Relaxed structures: Pbcn CaB2O4(001) on F-43m TiNiSn(110)

1 cell of CaB2O4(001) on 2 of TiNiSn(110), with [010] along [1-10]; the film is strained by +1.4% and −2.6% in the plane and −0.2% along its normal. The learned potential PET-MAD placed the film on the substrate, for up to three pairs of terminations. DFT then relaxed up to 6 Å on each side of the interface, with the rest of the substrate held and the rest of the film rigid, and the same atoms of each slab alone.

The interface (24 B, 12 Ca, 22 Ni, 48 O, 22 Sn and 22 Ti atoms), relaxed in r2SCAN+rVV10:
150
Lattice="4.1671 0 0 0 11.7863 0 0 0 53.76" pbc="T T F"
Sn 0.001 2.871 6.896
Sn 0.001 8.764 6.896
Ni 2.085 4.353 7.171
Ti 0.001 5.792 7.183
Ni 2.085 10.246 7.171
Ti 0.001 11.685 7.183
Ni 0 1.463 9.119
Ti 2.086 2.945 9.088
Ni 0 7.356 9.119
Ti 2.086 8.838 9.088
Sn 2.084 0.012 9.159
Sn 2.084 5.905 9.159
Ti 0.001 0.003 11.217
Sn 0 2.948 11.195
Ni 2.084 4.418 11.214
Ti 0.001 5.896 11.217
Sn 0 8.841 11.195
Ni 2.084 10.311 11.214
Sn 2.084 0 13.28
Ni 0 1.473 13.28
Ti 2.084 2.947 13.28
Sn 2.084 5.893 13.28
Ni 0 7.366 13.28
Ti 2.084 8.84 13.28
Ti 0 0 15.363
Sn 0 2.947 15.363
Ni 2.084 4.42 15.363
Ti 0 5.893 15.363
Sn 0 8.84 15.363
Ni 2.084 10.313 15.363
Sn 2.084 0 17.447
Ni 0 1.473 17.447
Ti 2.084 2.947 17.447
Sn 2.084 5.893 17.447
Ni 0 7.366 17.447
Ti 2.084 8.84 17.447
Ti 0 0 19.53
Sn 0 2.947 19.53
Ni 2.084 4.42 19.53
Ti 0 5.893 19.53
Sn 0 8.84 19.53
Ni 2.084 10.313 19.53
Sn 2.084 0 21.614
Ni 0 1.473 21.614
Ti 2.084 2.947 21.614
Sn 2.084 5.893 21.614
Ni 0 7.366 21.614
Ti 2.084 8.84 21.614
Sn 4.163 2.946 23.68
Ni 2.08 4.428 23.69
Ti 4.166 5.893 23.69
Sn 4.166 8.839 23.705
Ni 2.082 10.307 23.693
Ti 4.166 11.767 23.698
Ni 4.165 1.445 25.737
Ti 2.071 2.945 25.741
Sn 2.083 0.024 25.76
Sn 2.084 5.893 25.763
Ni 0 7.364 25.789
Ti 2.083 8.856 25.832
Sn 4.149 3.111 27.607
Ti 0.005 5.979 27.694
Ni 2.078 10.306 27.756
Ti 4.165 11.639 27.893
Ni 2.072 4.577 27.986
Sn 4.164 8.749 28.108
O 0.017 0.408 29.761
B 3.727 1.635 30.161
O 2.03 4.175 30.196
O 2.369 1.738 30.366
B 1.637 2.918 30.368
O 0.296 2.681 30.684
Ca 1.858 11.018 30.885
Ca 3.951 5.196 31.054
O 2.25 8.677 31.607
O 0.167 7.667 31.738
B 3.625 8.851 31.706
B 1.544 7.494 31.763
O 4.049 10.115 31.8
O 1.988 6.255 31.935
O 1.811 0.328 32.945
O 3.897 4.167 33.105
B 2.239 1.557 33.217
B 0.155 2.918 33.265
O 3.606 1.736 33.401
O 1.526 2.731 33.391
Ca 1.966 5.211 34.021
Ca 4.068 11.108 33.967
O 1.549 7.669 34.648
O 3.632 8.673 34.61
B 2.26 8.852 34.743
B 0.174 7.489 34.751
O 3.908 6.252 34.946
O 1.83 10.096 34.913
O 4.076 0.337 36.078
O 1.992 4.167 36.079
B 3.644 1.573 36.281
B 1.56 2.93 36.281
O 2.272 1.754 36.417
O 0.189 2.75 36.408
Ca 3.923 5.199 37.027
Ca 1.842 11.091 37.032
O 0.191 7.647 37.647
O 2.274 8.643 37.648
B 1.562 7.466 37.779
B 3.645 8.824 37.779
O 1.992 6.229 37.98
O 4.075 10.061 37.981
O 1.834 0.334 39.127
O 3.915 4.167 39.12
B 2.266 1.571 39.325
B 0.182 2.932 39.323
O 3.637 1.755 39.455
O 1.552 2.747 39.455
Ca 1.983 5.197 40.073
Ca 4.067 11.091 40.076
O 1.55 7.646 40.697
O 3.633 8.642 40.689
B 0.179 7.464 40.824
B 2.262 8.824 40.824
O 3.916 6.227 41.022
O 1.834 10.06 41.028
O 4.076 0.337 42.168
O 1.992 4.167 42.168
B 3.639 1.576 42.331
B 1.555 2.928 42.331
O 2.267 1.75 42.443
O 0.183 2.755 42.435
Ca 3.932 5.167 43.12
Ca 1.851 11.122 43.124
O 0.189 7.647 43.718
O 2.273 8.643 43.722
B 1.559 7.467 43.85
B 3.643 8.823 43.852
O 1.988 6.226 44.048
O 4.072 10.064 44.05
O 1.798 0.44 45.169
O 3.879 4.058 45.162
B 2.244 1.605 45.608
B 0.16 2.896 45.604
O 3.606 1.737 45.882
O 1.522 2.764 45.879
Ca 2.038 5.293 46.124
Ca 4.121 10.995 46.129
O 4.033 6.183 46.886
B 0.275 7.44 46.892
O 1.653 7.649 46.855
O 3.736 8.636 46.851
B 2.358 8.845 46.895
O 1.949 10.102 46.893

The strained slab of Pbcn CaB2O4(001) alone (24 B, 12 Ca and 48 O atoms), relaxed in r2SCAN+rVV10:
84
Lattice="4.1671 0 0 0 11.7863 0 0 0 30.24" pbc="T T F"
O 3.955 0.252 6.775
B 3.545 1.508 6.786
O 2.166 1.716 6.83
O 0.082 2.706 6.827
B 1.462 2.913 6.786
O 1.872 4.169 6.776
Ca 3.861 5.058 7.541
Ca 1.776 11.149 7.542
O 0.225 7.589 7.778
O 2.308 8.62 7.778
B 1.589 7.46 8.061
B 3.672 8.748 8.061
O 2.038 6.303 8.515
O 4.121 9.905 8.515
O 1.818 0.294 9.614
O 3.902 4.126 9.613
B 2.249 1.532 9.829
B 0.166 2.888 9.829
O 3.619 1.71 9.963
O 1.536 2.71 9.966
Ca 1.967 5.189 10.562
Ca 4.05 11.018 10.564
O 1.556 7.603 11.254
O 3.639 8.606 11.253
B 0.182 7.423 11.354
B 2.266 8.785 11.356
O 3.918 6.178 11.503
O 1.834 10.03 11.507
O 4.068 0.297 12.65
O 1.984 4.127 12.65
B 3.636 1.532 12.852
B 1.552 2.89 12.852
O 2.264 1.714 12.988
O 0.181 2.709 12.979
Ca 3.915 5.159 13.598
Ca 1.834 11.051 13.603
O 0.182 7.607 14.218
O 2.266 8.603 14.219
B 1.554 7.426 14.35
B 3.637 8.784 14.35
O 1.983 6.189 14.551
O 4.066 10.021 14.552
O 1.826 0.294 15.698
O 3.907 4.127 15.691
B 2.257 1.531 15.896
B 0.173 2.892 15.894
O 3.629 1.715 16.026
O 1.544 2.707 16.026
Ca 1.975 5.157 16.644
Ca 4.059 11.05 16.647
O 1.542 7.606 17.268
O 3.625 8.601 17.26
B 0.17 7.424 17.395
B 2.254 8.784 17.395
O 3.908 6.187 17.593
O 1.826 10.02 17.599
O 4.068 0.297 18.739
O 1.984 4.127 18.739
B 3.63 1.536 18.902
B 1.546 2.888 18.903
O 2.258 1.71 19.014
O 0.175 2.715 19.006
Ca 3.924 5.127 19.691
Ca 1.843 11.082 19.695
O 0.181 7.607 20.29
O 2.265 8.603 20.294
B 1.551 7.427 20.421
B 3.635 8.783 20.423
O 1.98 6.186 20.619
O 4.064 10.024 20.621
O 1.79 0.4 21.74
O 3.871 4.018 21.733
B 2.236 1.565 22.179
B 0.152 2.856 22.176
O 3.598 1.696 22.453
O 1.514 2.724 22.45
Ca 2.03 5.252 22.696
Ca 4.113 10.954 22.7
O 1.645 7.609 23.427
O 3.728 8.596 23.422
O 4.025 6.143 23.457
B 0.267 7.4 23.463
B 2.35 8.805 23.466
O 1.941 10.062 23.465
